Relaxed point defects in Li4Sr3Si2N6 (C2/m)

Each is one defect in a periodic cell, named by the atoms that it adds and removes. Nearby atoms may have rearranged, and its site needn't be the most stable one. Unless it was free, the lattice is the bulk crystal's, which may come from another functional.

One Li vacancy (Li23N36Si12Sr18, charge -1), relaxed in r2SCAN+rVV10:
89
Lattice="0 -9.6173 0 9.1483 -4.8087 0.0338 0.0388 0 12.3508" pbc="T T T"
Sr 0.008 -0.032 0.014
Sr 2.582 -5.206 0.294
Li 6.867 -12.722 0.734
Li 3.911 -11.34 0.745
Li 6.921 -6.514 0.749
Li 3.939 -7.994 0.75
Li 0.836 -3.075 0.754
N 1.917 -8.177 1.247
N 7.82 -11.01 1.347
N 7.956 -8.142 1.282
N 4.876 -6.29 1.294
N 4.838 -3.391 1.272
N 1.847 -1.447 1.277
Si 2.412 -9.62 2.03
Si 5.403 -4.824 2.02
Si 8.467 -9.593 2.068
N 7.202 -4.796 2.332
N 4.187 -9.647 2.377
N 1.088 -4.736 2.403
Sr 0.049 -7.664 2.927
Sr 6.08 -11.479 3.103
Sr 6.115 -7.792 3.1
Sr 3.081 -6.695 3.146
Sr 3.05 -2.967 3.09
Sr 0.019 -1.827 3.088
N 1.956 -9.602 3.852
N 8.029 -9.573 3.906
N 4.998 -4.804 3.857
Si 6.793 -4.788 4.144
Si 3.736 -9.624 4.179
Si 0.669 -4.769 4.181
N 7.344 -12.962 4.912
N 4.285 -8.171 4.937
N 1.232 -6.227 4.92
N 7.335 -6.232 4.916
N 1.223 -3.329 4.949
N 4.266 -11.067 4.955
Li 8.337 -11.309 5.419
Li 2.223 -7.905 5.448
Li 8.312 -7.901 5.447
Li 5.284 -6.47 5.431
Li 5.281 -3.114 5.45
Li 2.243 -1.689 5.455
Sr 0.054 -9.596 6.106
Sr 6.133 -9.626 6.184
Sr 3.064 -4.766 6.201
Li 6.988 -12.717 6.93
Li 3.937 -7.918 6.93
Li 0.863 -6.477 6.925
Li 6.975 -6.473 6.924
Li 0.867 -3.096 6.924
Li 3.929 -11.293 6.969
N 1.872 -8.158 7.435
N 7.94 -8.142 7.421
N 4.928 -6.227 7.425
N 1.875 -1.436 7.443
N 7.972 -11.044 7.451
N 4.939 -3.338 7.459
Si 2.414 -9.609 8.204
Si 8.498 -9.577 8.189
Si 5.485 -4.793 8.206
N 4.198 -9.596 8.52
N 7.27 -4.801 8.521
N 1.138 -4.721 8.455
Sr 0.048 -1.86 9.245
Sr 9.167 -12.605 9.281
Sr 6.166 -11.47 9.322
Sr 6.133 -7.744 9.284
Sr 3.11 -6.646 9.264
Sr 3.097 -3.003 9.324
N 1.971 -9.622 10.016
N 8.065 -9.523 9.986
N 5.063 -4.802 10.004
Si 3.755 -9.612 10.338
Si 0.693 -4.813 10.266
Si 6.834 -4.804 10.352
N 1.235 -6.302 10.911
N 7.389 -12.987 11.138
N 4.305 -11.061 11.092
N 4.295 -8.159 11.094
N 7.365 -6.257 11.108
N 1.254 -3.418 11.127
Li 2.199 -7.947 11.601
Li 8.362 -7.93 11.618
Li 5.219 -6.424 11.626
Li 5.114 -3.274 11.624
Li 2.274 -1.75 11.64
Li 8.658 -11.435 11.929
Sr 6.23 -9.662 12.284
